Relaxed structures: amorphous C58B20N16Si6 at 3.446 g/cm³

A learned potential made each cell by melting and quenching, and DFT then relaxed it at 0 K.

A cell of the glass, at a fixed density (20 B, 58 C, 16 N and 6 Si atoms), relaxed in r2SCAN+rVV10:
100
Lattice="8.5684 0 0 0 8.5684 0 0 0 8.5684" pbc="T T T"
N 1.269 3.521 0.001
B 3.859 0.782 0.115
C 4.632 6.696 0.185
Si 6.361 7.299 0.162
B 0.293 4.735 0.284
B 7.396 0.775 0.447
C 4.408 5.16 0.378
N 3.902 2.209 0.487
N 2.909 5.249 0.563
Si 5.787 2.227 0.993
N 6.973 5.938 1.025
C 2.002 0.025 1.248
C 3.558 0.035 1.391
N 7.598 2.15 1.41
C 4.047 7.195 1.449
N 7.245 8.235 1.36
Si 1.978 4.025 1.578
Si 8.485 6.776 1.606
C 1.301 1.123 1.783
B 5.062 4.617 1.767
N 0.514 4.959 1.844
B 2.783 6.361 1.774
N 1.642 7.385 2.008
B 3.487 2.303 2.06
B 8.379 1.158 2.15
C 6.111 5.669 2.177
C 1.882 2.281 2.268
N 5.407 1.077 2.471
C 5.137 6.921 2.484
B 6.157 8.225 2.513
C 3.905 0.902 2.558
C 4.34 3.592 2.758
B 8.238 4.514 2.954
C 3.02 4.268 3.141
C 2.997 5.745 3.261
C 7.077 5.486 3.357
C 7.932 6.799 3.416
B 1.632 7.548 3.434
C 8.027 0.808 3.563
C 5.678 1.837 3.656
C 1.343 2.531 3.665
C 4.323 6.426 3.656
C 7.146 8.085 3.698
C 5.116 3.064 3.946
B 3.374 0.414 3.988
C 0.285 3.587 3.982
B 7.184 1.959 4.198
C 2.395 3.538 4.334
C 0.5 6.789 4.335
C 0.72 1.171 4.358
C 1.894 5.945 4.411
C 1.58 0.017 4.487
C 6.338 5.318 4.596
C 5.043 5.664 4.603
B 3.869 7.539 4.631
C 1.296 4.516 4.806
C 6.134 1.197 4.889
C 8.04 2.887 5.031
C 6.434 8.35 4.991
N 3.281 1.339 5.183
B 3.398 2.891 5.351
C 4.945 3.165 5.455
C 2.66 6.8 5.512
N 5.082 7.935 5.502
C 0.265 1.735 5.693
C 0.292 7.131 5.787
C 1.655 7.832 5.871
C 5.48 1.787 6.048
C 6.702 4.807 5.966
C 4.597 5.614 6.019
B 4.359 0.668 6.145
C 7.731 3.758 6.144
B 7.526 8.01 6.127
C 0.628 4.499 6.187
Si 1.956 1.593 6.368
C 5.27 4.385 6.383
C 5.233 6.947 6.512
C 7.906 0.878 6.674
C 0.179 5.871 6.659
C 3.259 6.132 6.71
N 2.835 2.993 6.84
C 6.594 1.668 7.041
C 7.274 5.7 7.025
N 6.632 7.042 7.029
C 2.095 0.014 7.13
B 1.785 4.053 7.242
C 3.61 0.031 7.379
C 7.165 2.987 7.403
C 4.105 7.177 7.461
C 2.328 5.461 7.727
C 4.931 4.122 7.826
B 3.839 3.063 7.899
C 0.9 5.955 7.954
N 8.555 0.903 8.065
N 6.125 0.976 8.289
B 1.126 8.403 8.317
C 6.226 3.7 8.414
B 7.221 4.904 8.521
Si 8.454 2.631 8.558
N 0.436 7.144 8.554

A cell of the glass, at a fixed density (20 B, 58 C, 16 N and 6 Si atoms), relaxed in r2SCAN+rVV10:
100
Lattice="8.5684 0 0 0 8.5684 0 0 0 8.5684" pbc="T T T"
C 4.874 4.072 0.036
C 2.08 6.457 0.062
C 2.418 2.219 0.233
C 0.628 6.297 0.421
C 2.729 7.889 0.424
C 7.597 0.625 0.483
C 4.39 5.446 0.53
C 6.545 1.712 0.683
C 7.208 4.774 0.725
C 5.998 7.114 0.724
B 5.022 1.431 0.77
C 2.151 4.168 0.844
C 1.277 1.601 0.91
C 2.879 5.47 0.914
C 4.505 3.139 1.171
N 3.059 3.052 1.319
B 1.803 0.198 1.355
C 6.555 5.879 1.422
C 0.376 6.648 1.823
C 7.924 0.227 1.874
C 4.636 0.392 1.92
C 5.166 5.47 1.86
C 3.264 8.229 1.879
C 6.981 2.388 2.047
C 7.732 3.832 1.995
B 0.865 4.174 1.953
C 5.558 7.766 2.007
B 0.648 2.238 2.129
C 0.657 8.09 2.106
C 4.8 4.163 2.414
C 2.685 5.699 2.392
C 7.523 6.501 2.376
C 6.933 7.89 2.535
C 1.198 5.613 2.56
C 8.031 1.502 2.675
C 2.854 3.046 2.835
C 4.815 6.612 2.796
C 3.356 7.005 2.766
N 1.439 3.109 2.991
C 4.814 1.307 3.115
C 5.866 2.342 3.065
C 3.45 4.475 3.083
B 2.512 0.447 3.453
B 7.18 4.384 3.536
C 3.467 1.837 3.637
C 5.674 3.713 3.571
N 0.974 8.537 3.568
C 7.748 5.908 3.75
C 0.762 5.956 3.892
C 6.938 8.24 3.938
B 8.242 0.607 4.008
N 2.928 7.652 4.078
C 4.832 6.122 4.244
B 5.747 0.697 4.283
B 1.405 7.327 4.339
Si 0.795 3.462 4.529
C 3.902 4.937 4.484
C 7.081 6.875 4.698
C 4.774 3.734 4.809
C 3.812 2.568 4.932
N 7.741 3.582 4.863
N 1.294 5.03 4.912
Si 6.955 2.048 5.169
C 5.883 6.225 5.273
Si 4.323 7.453 5.31
N 5.034 0.366 5.536
B 2.673 4.989 5.539
N 8.171 0.887 5.62
N 1.475 2.519 5.63
B 2.746 3.054 5.802
N 1.019 7.273 5.885
Si 7.922 7.762 5.961
B 7.565 4.557 6.086
C 5.355 3.898 6.195
C 6.206 5.115 6.22
B 1.122 5.775 6.247
Si 4.587 1.693 6.545
B 2.174 7.936 6.47
N 6.125 2.572 6.563
Si 0.779 1.475 6.731
N 3.365 7.158 6.704
N 2.264 0.669 6.834
C 2.982 4.192 7.03
B 5.906 6.395 7.028
C 0.102 4.89 7.101
B 2.619 5.864 7.133
N 6.994 7.421 7.23
C 4.323 3.625 7.256
C 0.621 3.624 7.639
N 4.461 0.759 7.997
C 8.307 2.661 7.956
B 6.77 2.753 8.034
B 4.043 7.783 8.003
B 2.983 0.887 8.127
C 2.012 3.554 8.053
C 4.989 6.617 8.329
C 0.202 1.341 8.456
N 6.311 4.063 8.477
C 8.344 5.406 8.45
B 6.956 7.963 8.479

A cell of the glass, at a fixed density (20 B, 58 C, 16 N and 6 Si atoms), relaxed in r2SCAN+rVV10:
100
Lattice="8.5684 0 0 0 8.5684 0 0 0 8.5684" pbc="T T T"
C 4.947 6.472 0.134
C 2.404 1.072 0.214
C 2.597 7.171 0.241
B 6.055 3.863 0.446
C 1.399 6.164 0.388
C 7.55 4.64 0.593
N 8.179 0.398 0.804
N 6.409 2.446 0.921
Si 0.562 3.407 0.947
C 3.715 6.474 0.923
C 2.583 8.407 0.935
Si 5.029 1.436 1.051
Si 3.487 4.73 1.053
C 7.262 6.077 1.096
C 6.037 6.818 1.09
N 1.738 1.843 1.214
N 5.023 4.328 1.454
B 0.448 1.094 1.727
N 0.953 6.183 1.767
N 2.072 4.143 1.957
C 8.227 6.429 2.002
N 8.421 2.467 2.256
B 7.001 2.674 2.256
C 3.946 7.056 2.31
C 5.447 7.415 2.325
N 5.387 0.275 2.387
C 2.987 8.274 2.375
Si 2.612 2.614 2.47
N 4.211 2.221 2.587
B 5.528 4.549 2.716
B 1.378 5.114 2.79
C 0.617 0.323 3.131
B 6.606 0.646 3.103
B 4.011 0.743 3.064
C 1.732 8.006 3.163
C 6.415 3.55 3.333
C 7.75 6.84 3.305
C 3.858 6.1 3.411
C 7.849 8.336 3.43
B 0.486 1.97 3.57
C 6.16 6.786 3.591
C 5.173 5.662 3.781
N 1.859 2.461 3.926
C 0.277 4.796 3.892
C 2.636 5.665 3.929
B 4.927 2.929 3.97
C 1.654 6.863 4.053
C 7.477 4.029 4.285
C 0.237 6.279 4.302
C 6.362 1.214 4.435
C 3.849 0.871 4.594
B 0.968 3.568 4.607
C 8.262 2.731 4.755
C 5.075 1.649 4.908
C 7.229 8.555 4.854
B 2.468 1.618 5.059
C 4.278 3.923 5.146
C 5.26 5.045 5.115
C 6.276 7.382 5.085
C 2.923 4.684 5.195
B 2.248 7.747 5.262
C 3.742 8.169 5.277
B 7.347 1.806 5.4
C 6.728 4.764 5.445
N 1.457 0.387 5.606
C 8.478 6.72 5.675
C 4.882 7.412 5.721
B 8.539 8.373 5.789
C 1.777 3.886 5.871
C 7.082 6.296 5.902
C 3.236 5.755 6.076
C 4.653 6.006 6.151
C 5.194 2.009 6.348
C 2.338 2.592 6.33
C 2.252 6.649 6.483
C 6.617 2.318 6.613
C 4.562 3.325 6.575
C 6.822 3.844 6.663
C 0.843 6.182 6.678
C 0.937 4.68 6.829
C 3.951 8.256 6.804
N 8.343 0.322 7.154
Si 1.274 1.351 7.175
B 8.275 3.846 7.21
C 6.649 6.399 7.346
B 4.651 0.923 7.368
C 2.955 7.456 7.435
B 3.349 2.949 7.478
C 5.602 4.148 7.494
C 5.339 5.649 7.499
N 0.147 2.658 7.997
B 1.76 4.84 8.104
C 0.356 6.628 8.055
Si 7.281 1.466 8.162
N 2.913 4.113 8.207
N 5.768 0.466 8.285
C 7.686 5.868 8.277
B 5.954 7.61 8.304
B 8.545 8.107 8.311
N 3.713 1.743 8.398

A cell of the glass, at a fixed density (20 B, 58 C, 16 N and 6 Si atoms), relaxed in r2SCAN+rVV10:
100
Lattice="8.5684 0 0 0 8.5684 0 0 0 8.5684" pbc="T T T"
C 3.688 1.924 0.139
C 5.098 1.085 0.286
C 4.28 4.27 0.397
N 2.467 1.23 0.451
N 7.604 8.348 0.557
N 6.646 4.538 0.663
C 3.747 7.503 0.738
C 6.18 1.939 0.919
B 7.456 1.081 1.009
C 3.505 3.157 1.015
N 2.147 3.649 1.114
B 8.056 4.85 1.156
B 6.803 7.149 1.16
C 4.707 0.035 1.29
N 0.055 1.944 1.308
Si 0.857 7.296 1.419
B 5.239 4.654 1.577
N 7.995 6.331 1.624
B 3.184 6.397 1.715
Si 1.635 1.572 1.938
N 1.865 5.982 1.886
C 5.767 7.766 2.111
C 3.914 2.593 2.33
B 1.629 4.52 2.282
C 4.27 1.017 2.387
C 6.174 2.361 2.362
N 0.08 4.247 2.435
C 4.275 5.704 2.477
N 5.246 3.435 2.569
N 1.538 8.454 2.673
C 6.475 0.146 2.994
Si 7.909 2.783 3.067
C 4.933 6.907 3.066
C 5.544 1.24 3.18
C 2.686 2.618 3.187
B 3.263 0.283 3.291
Si 8.262 5.785 3.322
C 2.367 4.091 3.597
N 6.646 5.373 3.577
C 3.574 5.141 3.774
C 7.493 0.063 3.865
B 5.794 4.107 3.871
C 5.908 6.407 3.981
C 3.993 7.675 4
C 2.795 1.49 4.149
N 8.312 7.547 4.112
C 1.15 8.072 4.15
C 0.343 1.916 4.455
N 6.748 3.238 4.546
C 3.187 6.539 4.602
C 5.225 1.228 4.654
C 4.614 4.593 4.693
C 1.533 0.962 4.759
C 1.789 6.883 4.829
C 7.771 1.064 4.908
C 1.607 4.176 4.946
B 0.823 5.513 4.928
C 3.906 1.917 5.067
C 4.985 8.307 5.074
B 6.473 1.861 5.248
C 6.001 7.102 5.164
B 3.852 3.471 5.303
C 0.574 3.118 5.37
B 7.478 6.944 5.622
B 5.172 5.631 5.743
Si 7.477 3.903 5.929
N 8.128 5.529 5.866
C 3.711 6.362 6.025
C 2.658 4.138 6.067
C 1.969 1.114 6.211
B 1.565 6.453 6.34
C 8.027 0.675 6.413
C 3.535 1.373 6.41
B 1.309 2.48 6.53
B 4.547 0.143 6.575
C 6.776 1.554 6.818
C 2.891 5.42 6.756
C 7.862 7.817 6.821
C 5.818 4.76 6.867
C 0.694 1.145 7.117
C 3.862 7.412 7.091
C 2.363 3.319 7.26
C 3.652 2.531 7.4
C 0.502 7 7.351
C 5.784 0.585 7.525
N 7.269 2.796 7.469
B 8.268 5.596 7.487
C 4.925 3.675 7.63
C 6.743 7.98 7.858
C 6.666 5.429 7.955
B 1.666 0.491 8.088
C 3.823 5.316 8.079
C 2.851 7.623 8.133
C 4.566 6.654 8.233
Si 0.228 2.678 8.276
C 1.45 7.556 8.317
B 1.771 4.118 8.435
N 0.368 4.54 8.406
C 6.076 6.714 8.36
B 6.292 3.194 8.549

A cell of the glass, at a fixed density (20 B, 58 C, 16 N and 6 Si atoms), relaxed in r2SCAN+rVV10:
100
Lattice="8.5684 0 0 0 8.5684 0 0 0 8.5684" pbc="T T T"
B 5.341 2.195 0.161
B 3.009 6.09 0.215
C 5.408 0.177 0.434
C 4.399 5.384 0.608
C 2.876 7.654 0.561
C 7.907 0.345 0.681
C 3.079 3.176 0.667
B 0.852 6.314 0.746
C 1.447 1.386 0.862
Si 1.238 3.816 0.893
N 7.885 3.796 0.887
N 1.949 5.416 0.925
N 6.64 6.177 1.171
B 4.075 8.463 1.187
C 6.62 0.33 1.278
C 5.215 3.013 1.408
C 4.121 4.054 1.382
C 5.35 6.152 1.406
C 0.524 0.487 1.547
C 2.369 2.164 1.534
B 1.398 7.665 1.463
B 6.884 3.058 1.765
C 6.608 1.607 2.145
Si 7.792 5.141 2.079
C 5.141 1.873 2.448
N 0.919 4.278 2.539
C 4.288 0.576 2.583
C 4.895 6.72 2.554
N 2.049 7.166 2.647
Si 2.152 5.459 2.707
C 6.671 8.249 2.678
C 3.732 4.519 2.838
C 0.208 0.817 3.008
C 2.443 2.088 3.049
N 7.284 3.686 3.071
C 5.246 8.039 3.128
C 7.294 0.963 3.232
C 4.361 5.765 3.317
N 7.845 6.051 3.444
B 0.238 3.402 3.481
C 3.149 0.771 3.569
C 1.005 1.974 3.583
B 7.556 7.41 3.636
C 5.157 2.611 3.658
B 3.398 3.27 3.781
B 2.428 7.901 3.769
B 6.188 3.682 3.949
N 0.333 8.257 3.927
N 1.989 5.588 4.503
C 5.156 7.712 4.64
B 6.986 0.694 4.711
Si 0.233 5.648 4.675
C 4.325 6.362 4.658
C 4.634 2.239 4.817
N 0.369 3.967 4.896
C 2.82 6.74 4.886
C 6.656 7.76 4.949
C 3.661 1.171 4.973
B 0.946 0.08 5.108
C 1.221 1.562 5.053
N 2.87 3.362 5.34
C 5.863 4.271 5.277
B 1.794 4.365 5.407
C 4.398 0.058 5.632
N 7.076 1.716 5.607
C 4.899 5.399 5.586
C 2.493 1.955 5.682
Si 8.46 2.528 5.716
C 5.121 3.052 5.907
B 6.373 5.543 6.1
C 0.059 6.617 6.108
C 7.171 6.965 6.104
C 2.492 7.011 6.325
C 1.124 7.693 6.323
B 6.006 1.896 6.569
C 3.945 3.551 6.644
B 3.755 7.713 6.683
C 5.143 0.623 6.771
C 4.053 5.019 6.761
C 1.633 4.848 6.953
C 2.755 5.745 7.14
C 2.253 2.124 7.179
N 0.004 3.079 7.243
C 0.456 5.646 7.154
C 0.747 0.016 7.423
B 1.361 3.398 7.422
N 4.769 7.019 7.434
C 7.006 7.613 7.472
N 6.283 5.217 7.581
C 5.668 8.099 7.674
C 3.511 2.642 7.85
C 4.913 5.559 7.818
N 6.354 2.404 7.87
Si 7.227 3.791 7.913
C 8.058 8.536 7.921
C 1.733 0.961 7.989
B 4.206 1.113 8.009
C 2.967 0.185 8.274
C 8.448 5.869 8.337
B 7.048 6.279 8.344

A cell of the glass, at a fixed density (20 B, 58 C, 16 N and 6 Si atoms), relaxed in r2SCAN+rVV10:
100
Lattice="8.5684 0 0 0 8.5684 0 0 0 8.5684" pbc="T T T"
C 2.513 4.42 0.134
Si 7.538 5.744 0.078
B 1.545 7.069 0.136
Si 6.743 8.492 0.089
C 1.392 0.179 0.213
Si 0.73 4.28 0.227
C 3.79 7.918 0.244
B 5.301 6.08 0.305
B 0.492 1.665 0.351
C 4.862 1.595 0.496
N 7.538 1.447 0.62
C 2.796 0.483 0.711
C 3.359 1.94 0.671
Si 4.888 4.039 0.934
N 0.778 2.837 1.098
N 6.165 5.073 1.099
C 4.409 6.953 1.282
C 3.154 4.645 1.464
N 8.375 5.234 1.526
C 1.861 6.568 1.679
N 6.828 7.752 1.66
B 0.787 0.264 1.809
C 5.492 1.586 1.928
B 7.092 1.876 1.987
C 3.234 6.058 1.986
C 2.571 0.262 2.139
C 3.324 2.5 2.16
B 7.096 4.795 2.237
C 5.454 7.557 2.244
B 0.223 2.833 2.416
B 0.83 5.637 2.378
C 4.779 2.809 2.452
C 1.631 7.753 2.501
N 7.356 3.282 2.571
C 2.652 3.736 2.646
B 7.791 8.138 2.647
C 5.056 0.394 2.711
C 8.386 1.062 2.763
C 2.795 1.446 3.014
C 3.68 0.358 3.184
C 1.353 3.211 3.4
C 4.858 3.828 3.455
C 6.628 5.553 3.594
C 3.282 5.811 3.596
C 5.637 6.816 3.561
C 3.545 4.325 3.739
B 5.961 0.609 3.918
C 1.811 1.906 3.985
C 0.681 5.388 3.954
C 1.809 7.603 3.978
C 0.516 1.093 4.145
B 6.95 3.179 4.055
C 7.905 7.51 4.071
C 5.976 4.355 4.24
C 4.22 6.747 4.236
C 3.324 8.077 4.284
C 7.903 6.038 4.374
C 1.91 6.189 4.352
C 6.401 7.836 4.424
C 6.037 1.933 4.56
C 0.839 3.955 4.579
C 0.612 8.235 4.641
C 8.129 3.245 5.126
C 8.27 1.739 5.194
B 3.402 3.928 5.319
B 2.399 2.281 5.362
C 5.074 2.042 5.518
C 1.85 3.72 5.844
C 5.768 4.352 5.753
C 1.973 6.233 5.849
B 4.453 6.656 5.763
N 5.771 7.712 5.775
B 3.026 8.549 5.759
C 7.797 5.882 5.88
C 7.886 0.714 6.034
N 4.686 3.345 6.018
C 0.386 8.197 6.145
B 7.461 4.283 6.19
C 2.535 4.957 6.34
N 2.526 1.187 6.383
C 3.034 7.216 6.446
Si 5.325 0.598 6.545
C 5.243 5.508 6.457
B 6.427 6.527 6.535
C 0.456 6.615 6.491
N 6.98 0.931 7.041
B 1.905 2.557 7.12
B 1.188 0.615 7.181
N 0.58 2.031 7.486
B 4.434 3.442 7.516
C 3.116 5.363 7.732
Si 7.287 2.508 7.835
N 7.778 4.161 7.779
C 4.582 5.097 7.761
N 0.474 6.326 7.942
C 2.925 6.943 7.893
N 6.447 6.882 8.004
C 3.004 3.013 8.16
N 4.957 0.304 8.306
N 5.481 2.701 8.349
